Relaxed structures: I4/mmm Y2BiO2(001) on Fm-3m Pd(100)

1 cell of Y2BiO2(001) on 2 of Pd(100), with [100] along [001]; the film is strained by +1.1% and +1.1% in the plane and −0.5% along its normal. The learned potential PET-MAD placed the film on the substrate, for up to three pairs of terminations. DFT then relaxed up to 6 Å on each side of the interface, with the rest of the substrate held and the rest of the film rigid, and the same atoms of each slab alone.

The interface (2 Bi, 4 O, 12 Pd and 4 Y atoms), relaxed in r2SCAN+rVV10:
22
Lattice="2.7557 2.7557 0 -2.7557 2.7557 0 0 0 38.4" pbc="T T F"
Pd -1.376 1.379 7.561
Pd -1.376 4.134 7.561
Pd -2.755 2.756 9.481
Pd 0.001 2.756 9.481
Pd -1.377 1.379 11.413
Pd 1.379 1.379 11.413
Pd 0.001 0.001 13.336
Pd 0.001 2.757 13.336
Pd -1.377 1.379 15.294
Pd 1.378 1.379 15.268
Pd 0 0 17.241
Pd 0 2.757 17.241
Y 1.372 1.382 19.583
O -0.006 2.76 20.685
O 2.75 2.76 20.685
Y 1.371 4.139 21.744
Bi 1.373 1.377 24.046
Y 1.37 4.134 26.242
O -0.006 2.755 27.316
O 2.75 2.755 27.317
Y 1.371 1.376 28.413
Bi -1.387 1.387 30.879

The strained slab of I4/mmm Y2BiO2(001) alone (2 Bi, 4 O and 4 Y atoms), relaxed in r2SCAN+rVV10:
10
Lattice="2.7557 2.7557 0 -2.7557 2.7557 0 0 0 25.6" pbc="T T F"
Y 1.373 1.375 7.33
O -0.005 2.753 8.247
O 2.751 2.753 8.247
Y 1.373 4.131 9.485
Bi 1.372 1.375 11.487
Y 1.369 4.131 13.682
O -0.007 2.752 14.757
O 2.749 2.753 14.758
Y 1.371 1.374 15.854
Bi 1.368 4.14 18.32

The interface (2 Bi, 4 O, 12 Pd and 4 Y atoms), relaxed in r2SCAN+rVV10:
22
Lattice="2.7557 2.7557 0 -2.7557 2.7557 0 0 0 35.84" pbc="T T F"
Pd -1.376 1.379 6.848
Pd -1.376 4.134 6.848
Pd -2.755 2.756 8.767
Pd 0.001 2.756 8.767
Pd -1.377 1.379 10.699
Pd 1.379 1.379 10.699
Pd 0.002 0.001 12.627
Pd 0.002 2.757 12.627
Pd -1.376 1.379 14.557
Pd 1.38 1.379 14.607
Pd 0.002 0.002 16.547
Pd 0.002 2.757 16.547
Bi 1.38 1.38 18.426
Y -1.375 1.381 20.669
O 0.003 0.003 21.695
O 0.003 2.758 21.695
Y 1.381 1.381 22.836
Bi -1.375 1.38 24.907
Y -1.373 4.136 26.949
O -2.747 2.761 28.17
O 0.007 2.759 28.17
Y -1.37 1.382 29.111

The strained slab of I4/mmm Y2BiO2(001) alone (2 Bi, 4 O and 4 Y atoms), relaxed in r2SCAN+rVV10:
10
Lattice="2.7557 2.7557 0 -2.7557 2.7557 0 0 0 25.6" pbc="T T F"
Bi 1.382 1.387 7.236
Y -1.373 1.381 9.77
O -2.751 2.759 10.851
O 0.005 2.759 10.85
Y -1.373 4.138 11.929
Bi -1.373 1.381 14.111
Y -1.371 4.136 16.153
O -2.745 2.761 17.374
O 0.009 2.76 17.374
Y -1.368 1.383 18.314
